Relaxed structures from a DFT study of these cases:
- a 2-atom Au cluster on α-cristobalite SiO2(101) with 4.9 single silanols per nm²
- a single Au adatom on α-cristobalite SiO2(101) with 4.9 single silanols per nm²
- a 3-atom Au cluster on α-cristobalite SiO2(101) with 4.9 single silanols per nm²
- a 4-atom Au cluster on α-cristobalite SiO2(101) with 4.9 single silanols per nm²
- a 5-atom Au cluster on α-cristobalite SiO2(101) with 4.9 single silanols per nm²
- a 6-atom Au cluster on α-cristobalite SiO2(101) with 4.9 single silanols per nm²

They can include metastable forms and reference structures, such as a clean host or a free molecule. Learned potentials proposed many of the starting structures, and made any amorphous part.

A slab (Au3H16O64Si32, net moment 1 μB), relaxed in rev-vdW-DF2 with the first 40 atoms held:
115
Lattice="12.8567 0 0 -2.0524 12.6918 0 0 0 26.8" pbc="T T F"
H 7.08 2.814 2
H 3.353 5.987 2
H -0.375 9.16 2
H 8.755 12.333 2
H 1.73 0.184 2.474
H 10.859 3.357 2.474
H 7.132 6.53 2.474
H 3.405 9.703 2.474
O 5.86 1.102 3.332
O 2.133 4.275 3.332
O 11.262 7.448 3.332
O 7.535 10.621 3.332
Si 6.589 2.542 3.355
Si 2.862 5.715 3.355
Si -0.866 8.888 3.355
Si 8.264 12.061 3.355
Si 2.254 0.294 3.843
O 9.267 0.518 3.774
Si 11.383 3.467 3.843
O 5.539 3.691 3.774
Si 7.656 6.64 3.843
O 1.812 6.864 3.774
Si 3.929 9.813 3.843
O 10.941 10.037 3.774
O 0 2.816 3.898
O 9.129 5.989 3.898
O 5.402 9.162 3.898
O 1.675 12.335 3.898
Si 5.232 0.017 4.345
O 2.383 1.84 4.29
Si 1.505 3.19 4.345
O 11.512 5.013 4.29
Si 10.634 6.363 4.345
O 7.785 8.186 4.29
Si 6.907 9.536 4.345
O 4.058 11.359 4.29
O 7.806 2.578 4.414
O 4.078 5.75 4.414
O 0.351 8.923 4.414
O 9.48 12.096 4.414
Si 9.106 1.713 4.874
O 10.413 2.679 4.892
Si 5.378 4.888 4.871
O 6.69 5.847 4.892
Si 1.646 8.061 4.865
O 2.962 9.014 4.894
Si 10.783 11.234 4.868
O -0.767 12.197 4.889
O 5.258 0.669 5.835
O 1.521 3.849 5.832
O 10.632 7 5.841
O 6.97 10.185 5.833
O 8.918 1.122 6.38
O 5.179 4.297 6.372
O 1.383 7.476 6.363
O 10.611 10.629 6.366
Si 4.622 0.409 7.304
O 0.076 2.185 7.279
Si 0.873 3.601 7.296
Si 10.038 6.799 7.333
O 5.567 8.502 7.279
Si 6.332 9.936 7.3
O 1.826 11.652 7.284
O 9.297 5.349 7.418
O 5.275 11.13 7.618
O 3.571 1.593 7.668
O -0.147 4.814 7.663
O 8.996 7.989 7.688
Si 9.446 1.294 7.916
Si 5.699 4.492 7.907
O 3.482 6.984 7.905
Si 2.012 7.658 7.852
Si -1.702 10.869 7.887
O 10.922 0.656 8.124
O 7.182 3.842 8.089
O -0.241 10.198 8.119
O -1.533 12.448 8.216
O 9.594 2.87 8.302
O 5.856 6.061 8.296
O 2.171 9.214 8.268
O 5.804 0.458 8.426
Si 12.464 1.089 8.401
O 2.053 3.629 8.416
Si 8.714 4.221 8.429
O 11.261 6.888 8.404
Si 4.985 7.433 8.358
O 7.49 9.995 8.443
Si 1.306 10.588 8.411
Si 3.359 2.744 8.808
Si -0.337 5.953 8.811
Si 8.824 9.14 8.834
Si 5.051 12.239 8.791
O 8.4 0.528 8.902
O 4.67 3.702 8.884
O 1.026 6.87 8.915
O 10.094 10.156 8.889
O 5.072 8.18 9.809
O -0.213 1.701 9.904
O 1.496 11.219 9.908
O 8.801 4.774 9.997
H 0.701 1.718 10.25
O 4.679 11.489 10.203
O 2.958 2.082 10.252
O -0.751 5.326 10.263
O 8.66 8.374 10.261
H 5.022 10.582 10.318
H 2.411 11.207 10.252
H 9.678 5.009 10.361
H 3.508 1.361 10.599
H 4.966 7.597 10.596
H -0.113 4.757 10.726
Au 2.528 6.178 10.914
H 8.797 8.867 11.083
Au 6.942 5.264 11.235
Au 4.656 5.694 12.25

A slab (Au3H16O64Si32, net moment 1 μB), relaxed in PBEsol with the first 40 atoms held:
115
Lattice="12.8567 0 0 -2.0524 12.6918 0 0 0 26.8" pbc="T T F"
H 7.08 2.814 2
H 3.353 5.987 2
H -0.375 9.16 2
H 8.755 12.333 2
H 1.73 0.184 2.474
H 10.859 3.357 2.474
H 7.132 6.53 2.474
H 3.405 9.703 2.474
O 5.86 1.102 3.332
O 2.133 4.275 3.332
O 11.262 7.448 3.332
O 7.535 10.621 3.332
Si 6.589 2.542 3.355
Si 2.862 5.715 3.355
Si -0.866 8.888 3.355
Si 8.264 12.061 3.355
Si 2.254 0.294 3.843
O 9.267 0.518 3.774
Si 11.383 3.467 3.843
O 5.539 3.691 3.774
Si 7.656 6.64 3.843
O 1.812 6.864 3.774
Si 3.929 9.813 3.843
O 10.941 10.037 3.774
O 0 2.816 3.898
O 9.129 5.989 3.898
O 5.402 9.162 3.898
O 1.675 12.335 3.898
Si 5.232 0.017 4.345
O 2.383 1.84 4.29
Si 1.505 3.19 4.345
O 11.512 5.013 4.29
Si 10.634 6.363 4.345
O 7.785 8.186 4.29
Si 6.907 9.536 4.345
O 4.058 11.359 4.29
O 7.806 2.578 4.414
O 4.078 5.75 4.414
O 0.351 8.923 4.414
O 9.48 12.096 4.414
Si 9.108 1.715 4.864
O 10.409 2.679 4.882
Si 5.381 4.892 4.872
O 6.688 5.848 4.881
Si 1.648 8.062 4.869
O 2.959 9.014 4.881
Si 10.787 11.241 4.861
O -0.768 12.202 4.877
O 5.257 0.66 5.832
O 1.54 3.849 5.822
O 10.604 7 5.839
O 6.947 10.139 5.849
O 8.923 1.118 6.365
O 5.213 4.341 6.395
O 1.398 7.503 6.373
O 10.632 10.687 6.374
O 0.014 2.205 7.204
Si 4.596 0.401 7.285
Si 0.836 3.605 7.253
Si 9.961 6.834 7.314
O 5.427 8.528 7.295
Si 6.266 9.921 7.301
O 1.789 11.653 7.264
O 9.155 5.413 7.371
O 3.552 1.6 7.612
O -0.183 4.824 7.567
O 5.256 11.165 7.57
O 8.973 8.058 7.673
Si 9.386 1.334 7.91
Si 1.894 7.673 7.916
Si -1.76 10.949 7.914
Si 5.625 4.55 7.96
O 3.364 7.021 8.079
O 10.867 0.755 8.201
O 9.493 2.922 8.236
O -0.304 10.316 8.222
O 7.104 3.942 8.27
O 2.039 9.231 8.336
O -1.616 12.526 8.268
O 5.762 0.46 8.415
Si 12.415 1.185 8.396
O 1.986 3.607 8.399
Si 8.666 4.288 8.424
O 5.739 6.115 8.367
O 11.16 6.848 8.404
Si 4.878 7.492 8.424
Si 1.261 10.65 8.445
O 7.386 9.955 8.474
Si 3.297 2.72 8.764
Si -0.427 5.909 8.753
Si 5.014 12.243 8.762
O 8.34 0.56 8.883
O 4.569 3.725 8.877
O 0.874 6.868 8.902
Si 8.772 9.181 8.854
O 10.004 10.234 8.854
O -0.189 1.924 9.839
O 5.027 8.286 9.845
O 1.55 11.357 9.892
O 9.002 4.818 9.975
O 11.955 5.11 10.114
O 4.634 11.46 10.148
H 0.743 1.881 10.151
O 2.896 1.989 10.175
H -0.557 4.2 10.221
H 9.955 5.003 10.185
H 4.95 10.535 10.223
H 2.492 11.333 10.171
H 3.256 1.095 10.326
O 8.765 8.556 10.338
H 5.167 7.743 10.665
H 7.955 8.237 10.797
Au 7.467 5.699 11.185
Au 4.992 5.596 11.961
Au 6.573 7.599 12.715

A slab (Au3H16O64Si32, net moment 1 μB), relaxed in rev-vdW-DF2 with the first 40 atoms held:
115
Lattice="12.8567 0 0 -2.0524 12.6918 0 0 0 26.8" pbc="T T F"
H 7.08 2.814 2
H 3.353 5.987 2
H -0.375 9.16 2
H 8.755 12.333 2
H 1.73 0.184 2.474
H 10.859 3.357 2.474
H 7.132 6.53 2.474
H 3.405 9.703 2.474
O 5.86 1.102 3.332
O 2.133 4.275 3.332
O 11.262 7.448 3.332
O 7.535 10.621 3.332
Si 6.589 2.542 3.355
Si 2.862 5.715 3.355
Si -0.866 8.888 3.355
Si 8.264 12.061 3.355
Si 2.254 0.294 3.843
O 9.267 0.518 3.774
Si 11.383 3.467 3.843
O 5.539 3.691 3.774
Si 7.656 6.64 3.843
O 1.812 6.864 3.774
Si 3.929 9.813 3.843
O 10.941 10.037 3.774
O 0 2.816 3.898
O 9.129 5.989 3.898
O 5.402 9.162 3.898
O 1.675 12.335 3.898
Si 5.232 0.017 4.345
O 2.383 1.84 4.29
Si 1.505 3.19 4.345
O 11.512 5.013 4.29
Si 10.634 6.363 4.345
O 7.785 8.186 4.29
Si 6.907 9.536 4.345
O 4.058 11.359 4.29
O 7.806 2.578 4.414
O 4.078 5.75 4.414
O 0.351 8.923 4.414
O 9.48 12.096 4.414
Si 9.106 1.713 4.869
O 10.412 2.678 4.892
Si 5.38 4.889 4.874
O 6.69 5.848 4.892
Si 1.646 8.059 4.872
O 2.961 9.015 4.892
Si 10.785 11.237 4.867
O -0.766 12.2 4.888
O 5.255 0.666 5.836
O 1.537 3.852 5.827
O 10.613 7.01 5.839
O 6.95 10.161 5.845
O 8.907 1.103 6.365
O 5.199 4.309 6.386
O 1.39 7.477 6.37
O 10.611 10.657 6.372
O 0.047 2.181 7.223
Si 4.597 0.404 7.293
Si 0.844 3.6 7.266
Si 9.974 6.826 7.316
O 5.456 8.514 7.273
Si 6.27 9.927 7.298
O 1.801 11.645 7.275
O 9.19 5.388 7.364
O 3.543 1.595 7.634
O -0.192 4.807 7.595
O 5.242 11.154 7.593
O 8.959 8.033 7.678
Si 9.412 1.306 7.903
Si 5.655 4.518 7.939
Si 1.927 7.642 7.902
Si -1.742 10.897 7.906
O 3.398 6.971 8.03
O 10.891 0.689 8.146
O 9.554 2.896 8.233
O 7.135 3.885 8.212
O -0.282 10.238 8.164
O 5.796 6.089 8.331
O 2.099 9.206 8.309
O -1.575 12.477 8.258
O 5.765 0.465 8.429
Si 12.434 1.129 8.386
O 1.998 3.617 8.415
Si 8.693 4.25 8.404
O 11.174 6.854 8.412
Si 4.91 7.455 8.387
Si 1.275 10.604 8.427
O 7.396 9.962 8.473
Si 3.31 2.728 8.785
Si -0.412 5.914 8.774
Si 5.021 12.25 8.781
O 8.361 0.554 8.891
O 4.6 3.717 8.883
O 0.908 6.856 8.907
Si 8.77 9.164 8.858
O 10.031 10.188 8.871
O 5.042 8.237 9.819
O -0.221 1.839 9.854
O 1.503 11.284 9.9
O 8.959 4.787 9.968
H 0.686 1.783 10.217
O 2.922 2.022 10.214
H 9.892 4.986 10.224
O 11.986 5.149 10.16
H 2.422 11.25 10.234
O 4.655 11.489 10.187
H -0.497 4.261 10.321
O 8.726 8.521 10.342
H 5.011 10.587 10.304
H 3.346 1.173 10.43
H 5.093 7.687 10.638
H 7.898 8.256 10.791
Au 7.361 5.607 11.225
Au 4.844 5.498 11.967
Au 6.466 7.504 12.812

A slab (Au4H16O64Si32), relaxed in r2SCAN+rVV10 with the first 40 atoms held:
116
Lattice="12.8567 0 0 -2.0524 12.6918 0 0 0 26.8" pbc="T T F"
H 7.08 2.814 2
H 3.353 5.987 2
H -0.375 9.16 2
H 8.755 12.333 2
H 1.73 0.184 2.474
H 10.859 3.357 2.474
H 7.132 6.53 2.474
H 3.405 9.703 2.474
O 5.86 1.102 3.332
O 2.133 4.275 3.332
O 11.262 7.448 3.332
O 7.535 10.621 3.332
Si 6.589 2.542 3.355
Si 2.862 5.715 3.355
Si -0.866 8.888 3.355
Si 8.264 12.061 3.355
Si 2.254 0.294 3.843
O 9.267 0.518 3.774
Si 11.383 3.467 3.843
O 5.539 3.691 3.774
Si 7.656 6.64 3.843
O 1.812 6.864 3.774
Si 3.929 9.813 3.843
O 10.941 10.037 3.774
O 0 2.816 3.898
O 9.129 5.989 3.898
O 5.402 9.162 3.898
O 1.675 12.335 3.898
Si 5.232 0.017 4.345
O 2.383 1.84 4.29
Si 1.505 3.19 4.345
O 11.512 5.013 4.29
Si 10.634 6.363 4.345
O 7.785 8.186 4.29
Si 6.907 9.536 4.345
O 4.058 11.359 4.29
O 7.806 2.578 4.414
O 4.078 5.75 4.414
O 0.351 8.923 4.414
O 9.48 12.096 4.414
Si 5.378 4.892 4.85
Si 10.784 11.242 4.849
Si 9.101 1.72 4.853
O 10.408 2.671 4.866
O 6.68 5.851 4.866
Si 1.646 8.062 4.851
O 2.955 9.013 4.867
O -0.773 12.197 4.865
O 5.234 0.655 5.828
O 1.55 3.814 5.833
O 10.674 7.003 5.825
O 6.941 10.133 5.849
O 8.869 1.159 6.35
O 5.189 4.32 6.345
O 1.407 7.472 6.336
O 10.616 10.676 6.352
O 0.076 2.153 7.231
O 9.254 5.284 7.212
Si 4.605 0.392 7.292
Si 0.899 3.546 7.283
Si 10.025 6.705 7.263
O 5.438 8.502 7.273
Si 6.27 9.889 7.293
O 1.814 11.639 7.265
O -0.12 4.758 7.615
O 8.98 7.896 7.613
O 5.295 11.119 7.639
O 3.57 1.568 7.678
Si 9.406 1.327 7.869
Si 5.68 4.51 7.875
Si 1.923 7.644 7.859
Si -1.743 10.892 7.88
O 10.872 0.673 7.995
O 3.384 6.97 8.016
O 7.161 3.903 8.084
O -0.287 10.25 8.123
Si 12.389 1.112 8.35
O 9.541 2.886 8.291
O 5.794 6.076 8.283
Si 4.898 7.417 8.343
O 2.082 9.2 8.25
O -1.646 12.444 8.296
O 5.8 0.425 8.382
O 2.042 3.532 8.423
Si 8.704 4.264 8.356
O 11.174 6.727 8.398
O 7.418 9.825 8.443
Si 1.271 10.595 8.388
Si 8.807 9.061 8.713
Si 3.388 2.712 8.824
O 4.641 3.739 8.825
Si -0.36 5.864 8.771
O 10.018 10.109 8.787
Si 5.053 12.257 8.771
O 8.389 0.544 8.852
O 0.903 6.874 8.852
O 12.518 1.862 9.783
O 8.877 5.007 9.802
O 5.051 8.144 9.799
O 1.47 11.238 9.859
H 9.757 4.961 10.2
O -0.689 5.131 10.186
H 8.469 7.417 10.231
O 8.783 8.334 10.213
H 2.363 11.409 10.185
O 4.698 11.556 10.195
O 3.325 2.121 10.317
H -0.379 4.221 10.284
H 5.133 10.723 10.401
H -0.028 1.319 10.548
H 2.685 1.446 10.597
H 4.838 7.622 10.576
Au 10.81 8.499 11.138
Au -0.693 10.712 11.844
Au 0.365 8.317 11.869
Au 1.116 0.497 12.239

A slab (Au4H16O64Si32), relaxed in r2SCAN+rVV10 with the first 40 atoms held:
116
Lattice="12.8567 0 0 -2.0524 12.6918 0 0 0 26.8" pbc="T T F"
H 7.08 2.814 2
H 3.353 5.987 2
H -0.375 9.16 2
H 8.755 12.333 2
H 1.73 0.184 2.474
H 10.859 3.357 2.474
H 7.132 6.53 2.474
H 3.405 9.703 2.474
O 5.86 1.102 3.332
O 2.133 4.275 3.332
O 11.262 7.448 3.332
O 7.535 10.621 3.332
Si 6.589 2.542 3.355
Si 2.862 5.715 3.355
Si -0.866 8.888 3.355
Si 8.264 12.061 3.355
Si 2.254 0.294 3.843
O 9.267 0.518 3.774
Si 11.383 3.467 3.843
O 5.539 3.691 3.774
Si 7.656 6.64 3.843
O 1.812 6.864 3.774
Si 3.929 9.813 3.843
O 10.941 10.037 3.774
O 0 2.816 3.898
O 9.129 5.989 3.898
O 5.402 9.162 3.898
O 1.675 12.335 3.898
Si 5.232 0.017 4.345
O 2.383 1.84 4.29
Si 1.505 3.19 4.345
O 11.512 5.013 4.29
Si 10.634 6.363 4.345
O 7.785 8.186 4.29
Si 6.907 9.536 4.345
O 4.058 11.359 4.29
O 7.806 2.578 4.414
O 4.078 5.75 4.414
O 0.351 8.923 4.414
O 9.48 12.096 4.414
Si 10.78 11.238 4.846
Si 9.107 1.718 4.85
O 10.405 2.679 4.866
Si 5.379 4.892 4.851
O 6.681 5.849 4.865
Si 1.647 8.063 4.854
O 2.953 9.017 4.865
O -0.774 12.193 4.866
O 5.221 0.662 5.823
O 1.542 3.844 5.818
O 10.651 7.022 5.818
O 6.925 10.152 5.841
O 8.941 1.13 6.348
O 5.214 4.304 6.346
O 1.431 7.481 6.344
O 10.575 10.649 6.333
O 0.13 2.153 7.224
Si 4.623 0.423 7.301
Si 0.898 3.576 7.268
O 9.252 5.355 7.256
Si 10.019 6.787 7.277
O 5.479 8.532 7.32
Si 6.308 9.918 7.314
O 1.857 11.666 7.347
O -0.141 4.765 7.617
O 3.596 1.604 7.686
O 8.997 7.972 7.652
O 5.316 11.14 7.681
Si -1.715 10.852 7.835
Si 9.482 1.333 7.862
Si 5.704 4.516 7.875
Si 1.97 7.651 7.864
O 3.435 6.994 8.008
O -0.258 10.186 7.988
O 10.951 0.716 8.085
O 7.187 3.895 8.099
O 9.597 2.91 8.211
O 5.839 6.081 8.245
O -1.561 12.416 8.201
O 5.859 0.493 8.342
Si 12.5 1.088 8.349
Si 8.731 4.257 8.314
O 2.114 9.207 8.267
O 2.054 3.596 8.393
O 11.202 6.795 8.377
Si 4.95 7.426 8.38
O 7.484 9.927 8.424
Si 1.258 10.575 8.392
Si -0.356 5.906 8.745
Si 3.382 2.764 8.809
O 4.661 3.754 8.831
O 0.94 6.864 8.842
Si 8.832 9.116 8.794
O 10.106 10.111 8.831
Si 5.096 12.321 8.758
O 8.455 0.572 8.852
O -0.151 1.734 9.827
O 8.959 4.894 9.831
O 5.1 8.079 9.857
O 1.256 11.153 9.901
H 9.869 5.017 10.149
H 0.731 1.652 10.214
O -0.78 5.218 10.165
O 4.706 11.684 10.224
O 3.048 2.152 10.267
O 8.65 8.437 10.256
H 2.068 11.488 10.294
H -0.316 4.419 10.435
H 5.316 7.472 10.586
H 5.191 10.922 10.56
H 3.812 1.926 10.839
H 9.348 8.575 10.898
Au 7.276 5.379 11.137
Au 6.028 0.983 11.447
Au 5.693 3.386 12.043
Au 5.292 5.953 12.595

A slab (Au4H16O64Si32), relaxed in r2SCAN+rVV10 with the first 40 atoms held:
116
Lattice="12.8567 0 0 -2.0524 12.6918 0 0 0 26.8" pbc="T T F"
H 7.08 2.814 2
H 3.353 5.987 2
H -0.375 9.16 2
H 8.755 12.333 2
H 1.73 0.184 2.474
H 10.859 3.357 2.474
H 7.132 6.53 2.474
H 3.405 9.703 2.474
O 5.86 1.102 3.332
O 2.133 4.275 3.332
O 11.262 7.448 3.332
O 7.535 10.621 3.332
Si 6.589 2.542 3.355
Si 2.862 5.715 3.355
Si -0.866 8.888 3.355
Si 8.264 12.061 3.355
Si 2.254 0.294 3.843
O 9.267 0.518 3.774
Si 11.383 3.467 3.843
O 5.539 3.691 3.774
Si 7.656 6.64 3.843
O 1.812 6.864 3.774
Si 3.929 9.813 3.843
O 10.941 10.037 3.774
O 0 2.816 3.898
O 9.129 5.989 3.898
O 5.402 9.162 3.898
O 1.675 12.335 3.898
Si 5.232 0.017 4.345
O 2.383 1.84 4.29
Si 1.505 3.19 4.345
O 11.512 5.013 4.29
Si 10.634 6.363 4.345
O 7.785 8.186 4.29
Si 6.907 9.536 4.345
O 4.058 11.359 4.29
O 7.806 2.578 4.414
O 4.078 5.75 4.414
O 0.351 8.923 4.414
O 9.48 12.096 4.414
Si 5.376 4.893 4.844
Si 1.653 8.065 4.843
Si 9.102 1.719 4.855
O 10.41 2.67 4.866
O 6.681 5.846 4.865
O 2.95 9.027 4.866
Si 10.778 11.237 4.857
O -0.772 12.191 4.866
O 5.254 0.65 5.831
O 1.508 3.803 5.847
O 10.681 7.005 5.82
O 6.939 10.191 5.819
O 5.157 4.306 6.329
O 1.483 7.449 6.325
O 8.884 1.16 6.355
O 10.59 10.666 6.358
O 5.577 8.479 7.24
Si 4.659 0.422 7.308
O 0.203 2.091 7.347
Si 0.948 3.524 7.336
O 9.353 5.266 7.269
Si 10.071 6.712 7.279
Si 6.333 9.908 7.284
O 1.836 11.688 7.331
O 8.998 7.862 7.634
O 3.647 1.614 7.687
O 5.298 11.082 7.678
Si 5.773 4.489 7.813
O -0.106 4.679 7.765
Si 2.053 7.639 7.826
Si 9.448 1.309 7.868
O 7.232 3.817 7.898
Si 11.107 10.801 7.888
O 10.919 0.654 7.958
O 3.524 7.017 8.017
O -0.248 10.205 8.022
O 5.942 6.05 8.197
O 2.163 9.213 8.185
O 9.579 2.851 8.332
Si 5.061 7.398 8.336
Si 1.287 10.552 8.329
O 5.852 0.432 8.396
Si 12.427 1.034 8.396
O 2.147 3.593 8.415
Si 8.733 4.226 8.354
O 11.277 6.771 8.356
O 7.525 9.917 8.374
O -1.651 12.34 8.368
Si 3.48 2.774 8.815
O 4.771 3.747 8.839
Si -0.276 5.924 8.776
O 1.033 6.863 8.804
Si 8.805 9.002 8.771
O 10.11 9.955 8.835
Si 5.097 12.245 8.788
O 8.454 0.498 8.856
O 8.81 4.846 9.845
O 5.202 8.016 9.83
O 12.519 1.745 9.855
O 1.447 11.095 9.894
H 8.657 5.785 10.002
O 8.474 8.18 10.133
H 6.083 7.983 10.224
H 2.352 11.216 10.222
O 4.694 11.614 10.234
O 3.256 2.151 10.291
O -0.553 5.41 10.317
H 12.474 1.184 10.633
H -0.294 4.53 10.61
H 5.299 10.992 10.651
H 4.019 2.086 10.867
H 8.565 8.683 10.979
Au 0.104 9.783 11.143
Au -0.822 7.402 11.438
Au 10.595 9.439 12.199
Au 8.281 10.374 12.616

A slab (Au4H16O64Si32), relaxed in r2SCAN+rVV10 with the first 40 atoms held:
116
Lattice="12.8567 0 0 -2.0524 12.6918 0 0 0 26.8" pbc="T T F"
H 7.08 2.814 2
H 3.353 5.987 2
H -0.375 9.16 2
H 8.755 12.333 2
H 1.73 0.184 2.474
H 10.859 3.357 2.474
H 7.132 6.53 2.474
H 3.405 9.703 2.474
O 5.86 1.102 3.332
O 2.133 4.275 3.332
O 11.262 7.448 3.332
O 7.535 10.621 3.332
Si 6.589 2.542 3.355
Si 2.862 5.715 3.355
Si -0.866 8.888 3.355
Si 8.264 12.061 3.355
Si 2.254 0.294 3.843
O 9.267 0.518 3.774
Si 11.383 3.467 3.843
O 5.539 3.691 3.774
Si 7.656 6.64 3.843
O 1.812 6.864 3.774
Si 3.929 9.813 3.843
O 10.941 10.037 3.774
O 0 2.816 3.898
O 9.129 5.989 3.898
O 5.402 9.162 3.898
O 1.675 12.335 3.898
Si 5.232 0.017 4.345
O 2.383 1.84 4.29
Si 1.505 3.19 4.345
O 11.512 5.013 4.29
Si 10.634 6.363 4.345
O 7.785 8.186 4.29
Si 6.907 9.536 4.345
O 4.058 11.359 4.29
O 7.806 2.578 4.414
O 4.078 5.75 4.414
O 0.351 8.923 4.414
O 9.48 12.096 4.414
Si 10.779 11.242 4.845
Si 9.107 1.721 4.85
O 10.408 2.677 4.862
Si 5.373 4.892 4.86
O 6.681 5.843 4.863
Si 1.647 8.066 4.852
O 2.957 9.013 4.866
O -0.772 12.19 4.865
O 5.277 0.624 5.839
O 1.6 3.833 5.811
O 10.628 6.976 5.849
O 6.933 10.129 5.847
O 8.935 1.149 6.348
O 1.402 7.51 6.346
O 10.546 10.688 6.341
O 5.154 4.347 6.366
O 0.144 2.074 7.122
Si 0.908 3.498 7.215
O 9.145 5.306 7.238
O 1.844 11.576 7.238
Si 4.648 0.319 7.294
Si 9.992 6.68 7.303
O 5.537 8.426 7.298
Si 6.292 9.858 7.303
O -0.171 4.658 7.511
O 3.596 1.502 7.631
O 5.282 11.06 7.66
O 9.035 7.903 7.757
Si -1.744 10.879 7.843
Si 9.422 1.348 7.879
Si 5.623 4.49 7.913
Si 1.903 7.633 7.879
O 3.382 7.01 8.012
O -0.296 10.205 7.967
O 10.911 0.759 8.099
O 7.096 3.858 8.088
Si 12.463 1.111 8.315
O 9.51 2.912 8.284
O -1.606 12.429 8.274
O 5.808 0.352 8.419
O 2.028 3.507 8.375
Si 8.625 4.261 8.374
O 5.728 6.036 8.383
O 11.16 6.57 8.42
Si 4.891 7.421 8.402
O 2.005 9.165 8.38
O 7.463 9.873 8.426
Si 1.225 10.585 8.373
Si -0.35 5.734 8.697
O 8.399 0.536 8.816
Si 3.344 2.635 8.76
O 4.595 3.655 8.842
O 0.906 6.736 8.79
Si 8.831 9.116 8.802
O 10.067 10.14 8.83
Si 5.089 12.207 8.797
O -0.151 1.893 9.738
O 8.747 4.955 9.84
O 5.01 8.167 9.841
O 1.327 11.393 9.771
H 0.739 1.783 10.111
H -0.37 3.872 10.063
O -0.552 4.832 10.073
O 2.964 1.917 10.169
H 3.292 1.017 10.302
H 9.608 4.957 10.269
O 4.907 11.537 10.258
H 4.228 8.298 10.405
O 8.757 8.603 10.366
H 5.255 10.647 10.371
H 1.71 10.909 10.547
H 8.25 7.809 10.571
Au 10.872 8.634 11.403
Au -0.523 6.527 11.571
Au 0.553 8.848 11.999
Au 2.894 9.812 12.046

A slab (Au4H16O64Si32), relaxed in r2SCAN+rVV10 with the first 40 atoms held:
116
Lattice="12.8567 0 0 -2.0524 12.6918 0 0 0 26.8" pbc="T T F"
H 7.08 2.814 2
H 3.353 5.987 2
H -0.375 9.16 2
H 8.755 12.333 2
H 1.73 0.184 2.474
H 10.859 3.357 2.474
H 7.132 6.53 2.474
H 3.405 9.703 2.474
O 5.86 1.102 3.332
O 2.133 4.275 3.332
O 11.262 7.448 3.332
O 7.535 10.621 3.332
Si 6.589 2.542 3.355
Si 2.862 5.715 3.355
Si -0.866 8.888 3.355
Si 8.264 12.061 3.355
Si 2.254 0.294 3.843
O 9.267 0.518 3.774
Si 11.383 3.467 3.843
O 5.539 3.691 3.774
Si 7.656 6.64 3.843
O 1.812 6.864 3.774
Si 3.929 9.813 3.843
O 10.941 10.037 3.774
O 0 2.816 3.898
O 9.129 5.989 3.898
O 5.402 9.162 3.898
O 1.675 12.335 3.898
Si 5.232 0.017 4.345
O 2.383 1.84 4.29
Si 1.505 3.19 4.345
O 11.512 5.013 4.29
Si 10.634 6.363 4.345
O 7.785 8.186 4.29
Si 6.907 9.536 4.345
O 4.058 11.359 4.29
O 7.806 2.578 4.414
O 4.078 5.75 4.414
O 0.351 8.923 4.414
O 9.48 12.096 4.414
Si 5.38 4.897 4.846
Si 9.105 1.718 4.853
O 10.407 2.675 4.863
O 6.683 5.848 4.864
Si 1.65 8.064 4.852
O 2.952 9.02 4.863
Si 10.78 11.239 4.851
O -0.774 12.196 4.862
O 5.255 0.634 5.839
O 1.527 3.825 5.827
O 10.634 6.982 5.836
O 6.959 10.152 5.831
O 8.926 1.132 6.349
O 5.195 4.332 6.348
O 1.472 7.474 6.349
O 10.61 10.663 6.348
O 0.052 2.165 7.244
Si 4.627 0.327 7.287
Si 0.874 3.557 7.271
O 9.262 5.304 7.334
Si 10.018 6.74 7.307
O 5.489 8.495 7.256
Si 6.313 9.893 7.281
O 1.8 11.598 7.26
O 5.285 11.092 7.615
O 3.556 1.478 7.679
O -0.123 4.752 7.677
O 8.975 7.907 7.692
Si 8.993 1.658 7.882
Si 5.296 4.846 7.88
Si 1.562 7.999 7.881
Si 10.7 11.182 7.882
O 8.139 3.018 8.009
O 0.686 9.341 8.038
O 9.854 12.547 8.036
O 4.428 6.19 8.081
O 10.499 2.016 8.341
O 6.796 5.197 8.34
O 3.065 8.366 8.328
O -0.646 11.536 8.327
O 5.786 0.359 8.408
Si 11.999 1.421 8.371
O 2.071 3.513 8.362
Si 8.287 4.575 8.406
O 11.226 6.775 8.381
Si 4.569 7.772 8.381
O 7.469 9.903 8.406
Si 0.838 10.91 8.381
Si 3.401 2.685 8.724
O 8.372 0.512 8.84
O 4.689 3.643 8.786
Si -0.346 5.898 8.797
Si 8.792 9.059 8.826
O 10.08 10.037 8.827
Si 5.057 12.194 8.776
O 0.965 6.848 8.857
O -0.171 1.646 9.831
O 5.275 8.153 9.792
O 8.929 4.806 9.882
O 1.414 11.237 9.862
H 2.363 11.186 10.031
O 4.728 11.47 10.191
O 3.253 2.076 10.268
H -0.319 2.494 10.262
O -0.582 5.225 10.262
O 8.677 8.463 10.318
H 2.62 1.357 10.406
H 5.192 10.651 10.398
H 11.344 5.168 10.515
H 8.301 5.068 10.586
H 5.181 7.542 10.552
H 7.877 7.974 10.57
Au 2.901 3.985 11.335
Au 2.094 6.34 11.764
Au 4.662 5.891 12.012
Au 7.138 6.303 12.205
